Relaxed structures from a DFT study of SF6 adsorbed on Si(111), with one CH3 on each top Si atom

They can include metastable forms and reference structures, such as a clean host or a free molecule. Learned potentials proposed many of the starting structures, and made any amorphous part.

A slab (C9F6H36SSi54), relaxed in r2SCAN+rVV10 with the first 27 atoms held:
106
Lattice="11.531 0 0 -5.7655 9.9862 0 0 0 32" pbc="T T F"
H 1.919 1.111 5
H 5.762 1.111 5
H 9.606 1.111 5
H -0.003 4.44 5
H 3.841 4.44 5
H 7.684 4.44 5
H -1.925 7.769 5
H 1.919 7.769 5
H 5.762 7.769 5
Si 1.922 1.11 6.495
Si 5.766 1.11 6.495
Si 9.609 1.11 6.495
Si 0 4.438 6.495
Si 3.844 4.438 6.495
Si 7.687 4.438 6.495
Si -1.922 7.767 6.495
Si 1.922 7.767 6.495
Si 5.766 7.767 6.495
Si 0 0 7.28
Si 3.844 0 7.28
Si 7.687 0 7.28
Si -1.922 3.329 7.28
Si 1.922 3.329 7.28
Si 5.766 3.329 7.28
Si -3.844 6.657 7.28
Si 0 6.657 7.28
Si 3.844 6.657 7.28
Si -0.001 0.001 9.629
Si 3.843 0.001 9.629
Si 7.687 0 9.628
Si -1.923 3.329 9.629
Si 1.921 3.329 9.629
Si 5.765 3.329 9.629
Si -3.845 6.658 9.629
Si -0.001 6.658 9.629
Si 3.842 6.658 9.629
Si -0.001 2.219 10.414
Si 3.843 2.219 10.415
Si 7.687 2.219 10.413
Si -1.922 5.548 10.413
Si 1.921 5.548 10.415
Si 5.764 5.548 10.413
Si -3.845 8.877 10.414
Si 0 8.877 10.414
Si 3.843 8.877 10.415
Si -0.001 2.219 12.764
Si 3.843 2.219 12.765
Si 7.686 2.216 12.763
Si -1.923 5.547 12.762
Si 1.921 5.548 12.765
Si 5.763 5.548 12.762
Si -3.845 8.877 12.764
Si -0.001 8.876 12.764
Si 3.843 8.876 12.765
Si 7.686 4.436 13.548
Si 1.921 1.109 13.555
Si 5.765 1.109 13.555
Si 9.609 1.109 13.556
Si -0.001 4.438 13.554
Si 3.843 4.438 13.556
Si -1.923 7.767 13.553
Si 1.921 7.766 13.556
Si 5.765 7.766 13.555
C 1.921 1.11 15.462
C 5.768 1.113 15.462
C 9.609 1.111 15.462
C -0.007 4.438 15.46
C 3.846 4.44 15.462
C 7.689 4.447 15.453
C -1.922 7.77 15.459
C 1.921 7.767 15.462
C 5.769 7.763 15.462
H 6.178 2.047 15.849
H -1.02 4.311 15.844
H 8.093 5.388 15.828
H 6.37 6.936 15.847
H -1.313 6.954 15.849
H -2.934 7.651 15.849
H -1.519 8.707 15.848
H 2.529 0.292 15.853
H 6.371 0.292 15.853
H 10.215 0.292 15.854
H 0.909 0.993 15.852
H 4.755 1.002 15.854
H 8.596 0.997 15.853
H 2.326 2.046 15.851
H 10.016 2.046 15.852
H 0.607 3.626 15.854
H 4.453 3.621 15.853
H 8.3 3.636 15.853
H 2.834 4.326 15.854
H 6.678 4.334 15.851
H 0.386 5.378 15.854
H 4.253 5.375 15.851
H 2.527 6.948 15.853
H 0.908 7.653 15.853
H 4.757 7.654 15.855
H 2.328 8.702 15.852
H 6.185 8.692 15.855
F -1.913 5.516 18.105
F 7.666 6.588 18.212
F 7.8 4.452 18.823
S -2.982 5.774 19.233
F -2.234 7.098 19.637
F -2.102 4.962 20.253
F 7.48 6.032 20.358

A slab (C9F6H36SSi54), relaxed in r2SCAN+rVV10 with the first 27 atoms held:
106
Lattice="11.531 0 0 -5.7655 9.9862 0 0 0 32" pbc="T T F"
H 1.919 1.111 5
H 5.762 1.111 5
H 9.606 1.111 5
H -0.003 4.44 5
H 3.841 4.44 5
H 7.684 4.44 5
H -1.925 7.769 5
H 1.919 7.769 5
H 5.762 7.769 5
Si 1.922 1.11 6.495
Si 5.766 1.11 6.495
Si 9.609 1.11 6.495
Si 0 4.438 6.495
Si 3.844 4.438 6.495
Si 7.687 4.438 6.495
Si -1.922 7.767 6.495
Si 1.922 7.767 6.495
Si 5.766 7.767 6.495
Si 0 0 7.28
Si 3.844 0 7.28
Si 7.687 0 7.28
Si -1.922 3.329 7.28
Si 1.922 3.329 7.28
Si 5.766 3.329 7.28
Si -3.844 6.657 7.28
Si 0 6.657 7.28
Si 3.844 6.657 7.28
Si 3.841 0.001 9.628
Si 7.685 0.001 9.628
Si 11.529 0.001 9.629
Si 1.92 3.329 9.628
Si 5.763 3.33 9.628
Si 9.607 3.329 9.629
Si -0.002 6.657 9.629
Si 3.842 6.658 9.628
Si 7.685 6.658 9.629
Si -0.001 2.22 10.413
Si 3.842 2.219 10.414
Si 7.685 2.22 10.413
Si -1.924 5.548 10.414
Si 1.92 5.548 10.413
Si 5.764 5.548 10.415
Si -3.846 8.877 10.415
Si -0.002 8.877 10.412
Si 3.842 8.877 10.412
Si -0.003 2.219 12.762
Si 3.84 2.219 12.764
Si 7.683 2.219 12.762
Si -1.925 5.547 12.764
Si 1.918 5.546 12.763
Si 5.762 5.548 12.765
Si -3.848 8.876 12.765
Si -0.004 8.876 12.761
Si 3.84 8.876 12.762
Si 9.606 1.109 13.549
Si 1.918 1.109 13.555
Si 5.762 1.109 13.552
Si -0.003 4.437 13.554
Si 3.841 4.438 13.555
Si 7.684 4.437 13.555
Si -1.925 7.766 13.554
Si 1.917 7.765 13.55
Si 5.761 7.767 13.555
C 1.919 1.11 15.461
C 5.763 1.103 15.458
C 9.605 1.112 15.453
C -0.001 4.44 15.46
C 3.841 4.439 15.461
C 7.684 4.438 15.461
C -1.922 7.768 15.461
C 1.918 7.774 15.456
C 5.756 7.771 15.462
H 6.361 0.276 15.841
H 10.218 0.3 15.846
H 4.75 0.996 15.849
H 8.593 0.988 15.843
H 10.002 2.051 15.844
H 6.671 4.321 15.85
H 0.409 5.375 15.848
H 4.742 7.652 15.847
H -1.516 8.704 15.85
H 2.318 8.715 15.834
H 2.523 0.289 15.851
H 0.906 0.998 15.852
H 2.328 2.044 15.85
H 6.18 2.031 15.854
H 0.604 3.62 15.851
H 4.447 3.62 15.852
H 8.291 3.619 15.852
H -1.013 4.329 15.852
H 2.828 4.324 15.851
H 4.247 5.374 15.85
H 8.088 5.373 15.851
H -1.315 6.95 15.851
H 2.533 6.964 15.854
H 6.364 6.954 15.856
H -2.934 7.653 15.852
H 0.907 7.656 15.85
H 6.157 8.708 15.852
F 7.516 0.006 18.2
F 3.71 8.93 18.168
F 9.382 1.093 18.741
S 2.912 9.763 19.241
F 2.206 8.447 19.736
F 7.879 0.609 20.311
F 4.071 9.535 20.279

A slab (C9F6H36SSi54), relaxed in r2SCAN+rVV10 with the first 27 atoms held:
106
Lattice="11.531 0 0 -5.7655 9.9862 0 0 0 32" pbc="T T F"
H 1.919 1.111 5
H 5.762 1.111 5
H 9.606 1.111 5
H -0.003 4.44 5
H 3.841 4.44 5
H 7.684 4.44 5
H -1.925 7.769 5
H 1.919 7.769 5
H 5.762 7.769 5
Si 1.922 1.11 6.495
Si 5.766 1.11 6.495
Si 9.609 1.11 6.495
Si 0 4.438 6.495
Si 3.844 4.438 6.495
Si 7.687 4.438 6.495
Si -1.922 7.767 6.495
Si 1.922 7.767 6.495
Si 5.766 7.767 6.495
Si 0 0 7.28
Si 3.844 0 7.28
Si 7.687 0 7.28
Si -1.922 3.329 7.28
Si 1.922 3.329 7.28
Si 5.766 3.329 7.28
Si -3.844 6.657 7.28
Si 0 6.657 7.28
Si 3.844 6.657 7.28
Si -0.001 0.001 9.629
Si 3.843 0.002 9.628
Si 7.686 0.001 9.628
Si -1.923 3.33 9.629
Si 1.921 3.33 9.629
Si 5.765 3.33 9.629
Si -3.844 6.659 9.629
Si -0.001 6.659 9.629
Si 3.843 6.658 9.628
Si 0 2.22 10.414
Si 3.844 2.22 10.415
Si 7.687 2.22 10.414
Si -1.922 5.549 10.414
Si 1.922 5.549 10.414
Si 5.765 5.549 10.414
Si -3.844 8.878 10.413
Si -0.001 8.878 10.413
Si 3.843 8.877 10.413
Si -0.001 2.22 12.764
Si 3.843 2.22 12.765
Si 7.686 2.22 12.764
Si -1.923 5.549 12.764
Si 1.921 5.549 12.764
Si 5.765 5.549 12.764
Si -3.843 8.878 12.763
Si -0.002 8.878 12.763
Si 3.843 8.877 12.762
Si 1.922 1.111 13.555
Si 5.765 1.11 13.555
Si 9.609 1.11 13.553
Si 0 4.439 13.555
Si 3.843 4.44 13.556
Si 7.687 4.439 13.555
Si -1.922 7.768 13.555
Si 1.92 7.768 13.552
Si 5.767 7.769 13.551
C 1.925 1.112 15.462
C 5.769 1.112 15.462
C 9.617 1.108 15.458
C 0.002 4.441 15.461
C 3.847 4.447 15.462
C 7.687 4.442 15.461
C -1.923 7.769 15.461
C 1.919 7.771 15.457
C 5.758 7.773 15.456
H 10.241 0.299 15.84
H 6.177 2.047 15.85
H 10.009 2.048 15.849
H 0.409 5.376 15.85
H 4.255 5.383 15.846
H 8.092 5.378 15.85
H 2.527 6.955 15.85
H 0.907 7.656 15.849
H 4.741 7.664 15.834
H 2.325 8.707 15.845
H 6.164 8.707 15.85
H 2.529 0.291 15.852
H 6.376 0.293 15.852
H 0.912 1 15.855
H 4.757 0.998 15.855
H 8.61 0.971 15.857
H 2.334 2.046 15.851
H 0.61 3.623 15.851
H 4.453 3.629 15.855
H 8.295 3.624 15.853
H -1.01 4.325 15.853
H 2.835 4.335 15.857
H 6.675 4.325 15.852
H -1.319 6.949 15.853
H 6.355 6.952 15.857
H -2.937 7.657 15.851
H -1.515 8.703 15.851
F 3.81 9.062 18.107
F 3.877 6.836 18.214
F 5.611 8.039 18.921
S 4.072 8.009 19.248
F 2.532 7.979 19.57
F 4.267 9.178 20.282
F 4.333 6.956 20.389

A slab (C9F6H36SSi54), relaxed in r2SCAN+rVV10 with the first 27 atoms held:
106
Lattice="11.531 0 0 -5.7655 9.9862 0 0 0 32" pbc="T T F"
H 1.919 1.111 5
H 5.762 1.111 5
H 9.606 1.111 5
H -0.003 4.44 5
H 3.841 4.44 5
H 7.684 4.44 5
H -1.925 7.769 5
H 1.919 7.769 5
H 5.762 7.769 5
Si 1.922 1.11 6.495
Si 5.766 1.11 6.495
Si 9.609 1.11 6.495
Si 0 4.438 6.495
Si 3.844 4.438 6.495
Si 7.687 4.438 6.495
Si -1.922 7.767 6.495
Si 1.922 7.767 6.495
Si 5.766 7.767 6.495
Si 0 0 7.28
Si 3.844 0 7.28
Si 7.687 0 7.28
Si -1.922 3.329 7.28
Si 1.922 3.329 7.28
Si 5.766 3.329 7.28
Si -3.844 6.657 7.28
Si 0 6.657 7.28
Si 3.844 6.657 7.28
Si -0.001 0 9.63
Si 3.842 0.001 9.63
Si 7.686 0.001 9.63
Si 1.92 3.329 9.63
Si 5.764 3.33 9.63
Si 9.607 3.33 9.63
Si -0.002 6.658 9.63
Si 3.842 6.658 9.63
Si 7.685 6.659 9.63
Si -0.001 2.219 10.415
Si 3.843 2.22 10.416
Si 7.686 2.22 10.417
Si -1.924 5.549 10.415
Si 1.92 5.548 10.416
Si 5.764 5.549 10.416
Si -3.844 8.877 10.417
Si -0.001 8.877 10.417
Si 3.843 8.877 10.416
Si -0.003 2.218 12.766
Si 3.841 2.219 12.766
Si 7.685 2.219 12.768
Si -1.925 5.548 12.766
Si 1.919 5.548 12.766
Si 5.764 5.549 12.767
Si -3.846 8.877 12.769
Si -0.003 8.877 12.768
Si 3.841 8.876 12.767
Si 1.92 1.11 13.559
Si 5.763 1.109 13.56
Si 9.607 1.109 13.559
Si -0.004 4.438 13.556
Si 3.842 4.438 13.556
Si 7.685 4.438 13.559
Si -1.923 7.766 13.56
Si 1.92 7.766 13.558
Si 5.763 7.767 13.559
C 1.922 1.118 15.466
C 5.762 1.112 15.466
C 9.609 1.112 15.465
C -0.006 4.441 15.461
C 3.832 4.437 15.462
C 7.683 4.442 15.466
C -1.921 7.767 15.467
C 1.926 7.765 15.464
C 5.765 7.768 15.466
H 2.338 2.051 15.849
H 2.814 4.321 15.838
H 0.403 5.375 15.849
H 2.539 6.949 15.849
H 2.521 0.296 15.86
H 6.365 0.292 15.859
H 10.21 0.29 15.857
H 0.909 1.016 15.86
H 4.749 1.001 15.856
H 8.596 1.003 15.857
H 6.17 2.046 15.855
H 10.021 2.045 15.854
H 0.598 3.622 15.854
H 4.432 3.617 15.86
H 8.281 3.618 15.86
H -1.019 4.33 15.852
H 6.669 4.337 15.855
H 4.232 5.372 15.859
H 8.098 5.373 15.855
H -1.319 6.945 15.857
H 6.37 6.949 15.856
H 0.916 7.642 15.86
H -2.934 7.656 15.858
H 4.753 7.655 15.857
H -1.511 8.699 15.857
H 2.329 8.701 15.855
H 6.173 8.703 15.855
F 1.814 5.607 18.14
F 1.96 3.387 18.271
S 1.909 4.564 19.317
F 3.479 4.667 19.277
F 0.34 4.461 19.353
F 1.858 5.739 20.363
F 2.006 3.521 20.492
